Relaxed surfaces of LaSb2 (Cmce)

Miller indices refer to the conventional cell with roughly a = 6.4 Å, b = 6.2 Å, c = 18.9 Å. A slab's termination, or an adsorbate's site, needn't be the most stable one. Unless it was free, the lattice is the bulk crystal's, which may come from another functional.

A (001) slab with Sb4 beyond the crystal's formula (La4Sb12), relaxed in r2SCAN+rVV10:
16
Lattice="4.4322 0 0 -0.0847 4.4314 0 0 0 38.4979" pbc="T T F"
Sb 1.655 1.687 8.683
Sb 3.717 3.789 8.678
Sb 2.689 2.741 11.209
La 0.515 0.525 12.012
Sb 2.727 0.536 14.578
Sb 0.484 2.736 14.578
La 2.756 2.809 17.19
Sb 0.559 0.57 18.089
Sb 3.788 3.861 20.409
La 1.591 1.622 21.307
Sb 3.864 1.695 23.92
Sb 1.621 3.895 23.92
La 3.833 3.907 26.486
Sb 1.658 1.69 27.289
Sb 0.631 0.643 29.82
Sb 2.693 2.745 29.815

A (001) slab with Sb2 beyond the crystal's formula (La4Sb10), relaxed in r2SCAN+rVV10:
14
Lattice="4.4322 0 0 -0.0847 4.4314 0 0 0 36.6897" pbc="T T F"
Sb 2.56 0.679 8.314
Sb 2.536 2.896 10.13
La 0.362 0.68 11.132
Sb 2.575 0.702 13.667
Sb 0.324 2.892 13.683
La 2.591 2.974 16.284
Sb 0.395 0.738 17.19
Sb 3.617 4.022 19.5
La 1.423 1.784 20.405
Sb 3.695 1.844 23.023
Sb 1.463 4.052 23.007
La 3.675 4.057 25.558
Sb 1.501 1.841 26.559
Sb 3.717 1.859 28.376

A (001) slab with Sb2 beyond the crystal's formula (La8Sb18), relaxed in r2SCAN+rVV10:
26
Lattice="4.4322 0 0 0.1693 8.8629 0 0 0 36.6897" pbc="T T F"
Sb 4.046 7.143 8.278
Sb 3.926 0.429 10.081
Sb 4.034 4.988 10.067
La 1.764 2.708 10.988
La 1.844 7.138 11.141
Sb 4.005 2.75 13.606
Sb 1.674 0.481 13.678
Sb 1.759 4.897 13.673
Sb 4.084 7.187 13.717
La 3.841 0.594 16.28
La 3.925 5.011 16.284
Sb 1.692 2.785 17.192
Sb 1.775 7.209 17.184
Sb 2.825 1.647 19.498
Sb 2.911 6.086 19.506
La 0.676 3.837 20.41
La 0.761 8.284 20.406
Sb 2.842 3.95 23.012
Sb 0.602 6.107 22.973
Sb 2.928 8.397 23.017
Sb 0.511 1.681 23.084
La 2.842 6.157 25.549
La 2.753 1.723 25.702
Sb 0.591 4.002 26.609
Sb 0.653 8.307 26.623
Sb 0.641 6.152 28.411

A (001) slab with Sb2 beyond the crystal's formula (La4Sb10), relaxed in r2SCAN+rVV10:
14
Lattice="4.4322 0 0 -0.0847 4.4314 0 0 0 34.378" pbc="T T F"
Sb 2.553 0.589 7.792
Sb 0.54 2.563 7.792
La 2.768 2.821 10.487
Sb 0.579 0.59 11.313
Sb 3.82 3.894 13.657
La 1.623 1.654 14.581
Sb 3.9 1.716 17.189
Sb 1.642 3.932 17.189
La 3.797 3.87 19.797
Sb 1.646 1.678 20.721
Sb 2.753 2.806 23.065
La 0.594 0.606 23.891
Sb 2.799 0.348 26.586
Sb 0.294 2.805 26.586
